Relaxed structures from a DFT study of CHC adsorbed on Mo(321)

They can include metastable forms and reference structures, such as a clean host or a free molecule. Learned potentials proposed many of the starting structures, and made any amorphous part.

A slab (C2HMo66), relaxed in rev-vdW-DF2 with the first 30 atoms held:
69
Lattice="9.9571 0 0 -1.9914 11.1768 0 0 0 22.5" pbc="T T F"
Mo 0 0 6
Mo 7.966 1.863 6
Mo 5.974 3.726 6
Mo 3.983 5.588 6
Mo 1.991 7.451 6
Mo 0 9.314 6
Mo 2.987 0.532 6.841
Mo 0.996 2.395 6.841
Mo 8.961 4.258 6.841
Mo 6.97 6.121 6.841
Mo 4.978 7.983 6.841
Mo 2.987 9.846 6.841
Mo 5.974 1.065 7.683
Mo 3.983 2.927 7.683
Mo 1.991 4.79 7.683
Mo 0 6.653 7.683
Mo 7.966 8.516 7.683
Mo 5.974 10.379 7.683
Mo 8.961 1.597 8.525
Mo 6.97 3.46 8.525
Mo 4.978 5.322 8.525
Mo 2.987 7.185 8.525
Mo 0.996 9.048 8.525
Mo -0.996 10.911 8.525
Mo 3.983 0.266 9.366
Mo 1.991 2.129 9.366
Mo 0 3.992 9.366
Mo 7.966 5.854 9.366
Mo 5.974 7.717 9.366
Mo 3.983 9.58 9.366
Mo 6.992 0.788 10.216
Mo 5.005 2.653 10.209
Mo 3.001 4.524 10.228
Mo 1.008 6.382 10.189
Mo -0.979 8.239 10.226
Mo 6.989 10.108 10.215
Mo 0.04 1.306 11.074
Mo 8.013 3.168 11.073
Mo 6.017 5.046 11.073
Mo 4.022 6.886 11.07
Mo 2.02 8.756 11.068
Mo 0.034 10.62 11.065
Mo 3.026 1.821 11.898
Mo 1.032 3.714 11.916
Mo -0.966 5.58 11.908
Mo 7.017 7.447 11.897
Mo 5.013 9.271 11.915
Mo 3.027 11.158 11.904
Mo 7.983 0.512 12.77
Mo 6.021 2.374 12.775
Mo 4.055 4.186 12.761
Mo 1.988 6.156 12.771
Mo 0.003 7.984 12.77
Mo 7.978 9.853 12.782
Mo 0.968 1.06 13.494
Mo 8.977 2.947 13.495
Mo 6.961 4.816 13.48
Mo 2.943 8.611 13.487
Mo 0.956 10.409 13.495
Mo 4.89 6.617 13.573
Mo 3.946 1.552 14.234
Mo 2.064 3.492 14.234
Mo 7.915 7.156 14.233
Mo 5.932 8.998 14.224
Mo 3.967 10.896 14.23
Mo -0.086 5.347 14.27
C 3.305 5.453 14.397
C 2.021 5.563 15.012
H 1.908 6.205 15.903

A slab (C2HMo66), relaxed in rev-vdW-DF2 with the first 30 atoms held:
69
Lattice="9.9571 0 0 -1.9914 11.1768 0 0 0 22.5" pbc="T T F"
Mo 0 0 6
Mo 7.966 1.863 6
Mo 5.974 3.726 6
Mo 3.983 5.588 6
Mo 1.991 7.451 6
Mo 0 9.314 6
Mo 2.987 0.532 6.841
Mo 0.996 2.395 6.841
Mo 8.961 4.258 6.841
Mo 6.97 6.121 6.841
Mo 4.978 7.983 6.841
Mo 2.987 9.846 6.841
Mo 5.974 1.065 7.683
Mo 3.983 2.927 7.683
Mo 1.991 4.79 7.683
Mo 0 6.653 7.683
Mo 7.966 8.516 7.683
Mo 5.974 10.379 7.683
Mo 8.961 1.597 8.525
Mo 6.97 3.46 8.525
Mo 4.978 5.322 8.525
Mo 2.987 7.185 8.525
Mo 0.996 9.048 8.525
Mo -0.996 10.911 8.525
Mo 3.983 0.266 9.366
Mo 1.991 2.129 9.366
Mo 0 3.992 9.366
Mo 7.966 5.854 9.366
Mo 5.974 7.717 9.366
Mo 3.983 9.58 9.366
Mo 6.992 0.789 10.211
Mo 5.006 2.654 10.214
Mo 3.013 4.516 10.219
Mo 1.013 6.372 10.21
Mo -0.974 8.242 10.211
Mo 6.99 10.092 10.221
Mo 4.008 6.897 11.031
Mo 0.039 1.295 11.065
Mo 8.008 3.174 11.068
Mo 6.016 5.034 11.091
Mo 2.031 8.756 11.076
Mo 0.035 10.625 11.065
Mo 3.024 1.833 11.898
Mo 1.035 3.695 11.905
Mo -0.952 5.58 11.929
Mo 7.007 7.432 11.919
Mo 5.001 9.286 11.912
Mo 3.031 11.159 11.898
Mo 4.008 4.242 12.748
Mo 7.998 0.523 12.763
Mo 6.003 2.379 12.766
Mo 2.036 6.105 12.756
Mo 0.08 7.994 12.751
Mo 7.986 9.799 12.79
Mo 0.958 1.06 13.488
Mo 8.962 2.935 13.486
Mo 4.949 6.67 13.521
Mo 2.966 8.568 13.489
Mo 0.962 10.407 13.492
Mo 6.982 4.715 13.588
Mo 3.947 1.566 14.213
Mo 1.989 3.418 14.205
Mo 0.016 5.335 14.222
Mo 3.98 10.912 14.233
Mo 7.988 7.192 14.262
Mo 5.913 9.102 14.283
C 6.376 5.993 15.032
C 6.029 7.266 15.495
H 5.692 7.44 16.53

A slab (C2HMo66), relaxed in rev-vdW-DF2 with the first 30 atoms held:
69
Lattice="9.9571 0 0 -1.9914 11.1768 0 0 0 22.5" pbc="T T F"
Mo 0 0 6
Mo 7.966 1.863 6
Mo 5.974 3.726 6
Mo 3.983 5.588 6
Mo 1.991 7.451 6
Mo 0 9.314 6
Mo 2.987 0.532 6.841
Mo 0.996 2.395 6.841
Mo 8.961 4.258 6.841
Mo 6.97 6.121 6.841
Mo 4.978 7.983 6.841
Mo 2.987 9.846 6.841
Mo 5.974 1.065 7.683
Mo 3.983 2.927 7.683
Mo 1.991 4.79 7.683
Mo 0 6.653 7.683
Mo 7.966 8.516 7.683
Mo 5.974 10.379 7.683
Mo 8.961 1.597 8.525
Mo 6.97 3.46 8.525
Mo 4.978 5.322 8.525
Mo 2.987 7.185 8.525
Mo 0.996 9.048 8.525
Mo -0.996 10.911 8.525
Mo 3.983 0.266 9.366
Mo 1.991 2.129 9.366
Mo 0 3.992 9.366
Mo 7.966 5.854 9.366
Mo 5.974 7.717 9.366
Mo 3.983 9.58 9.366
Mo 6.992 0.789 10.213
Mo 5 2.645 10.227
Mo 3.009 4.516 10.209
Mo 1.017 6.383 10.213
Mo -0.973 8.245 10.224
Mo 6.989 10.098 10.21
Mo 0.027 10.622 11.032
Mo 0.043 1.302 11.074
Mo 8.003 3.17 11.066
Mo 6.009 5.023 11.069
Mo 4.018 6.902 11.069
Mo 2.027 8.764 11.088
Mo 3.009 1.843 11.92
Mo 1.036 3.711 11.897
Mo -0.963 5.559 11.896
Mo 7.005 7.417 11.903
Mo 5.019 9.298 11.916
Mo 3.024 11.159 11.909
Mo 8.056 0.538 12.746
Mo 5.999 2.358 12.801
Mo 4.007 4.254 12.766
Mo 2.01 6.122 12.762
Mo 0.015 7.957 12.756
Mo 8.013 9.829 12.768
Mo 1.003 1.103 13.471
Mo 8.925 2.959 13.49
Mo 6.924 4.782 13.491
Mo 4.963 6.676 13.482
Mo 0.968 10.398 13.515
Mo 2.982 8.504 13.562
Mo 1.971 3.496 14.245
Mo -0.027 5.286 14.206
Mo 7.937 7.146 14.212
Mo 5.993 9.024 14.227
Mo 4.002 10.861 14.212
Mo 3.913 1.733 14.352
C 2.302 9.736 15.281
C 2.105 11.121 15.255
H 2.162 9.121 16.184
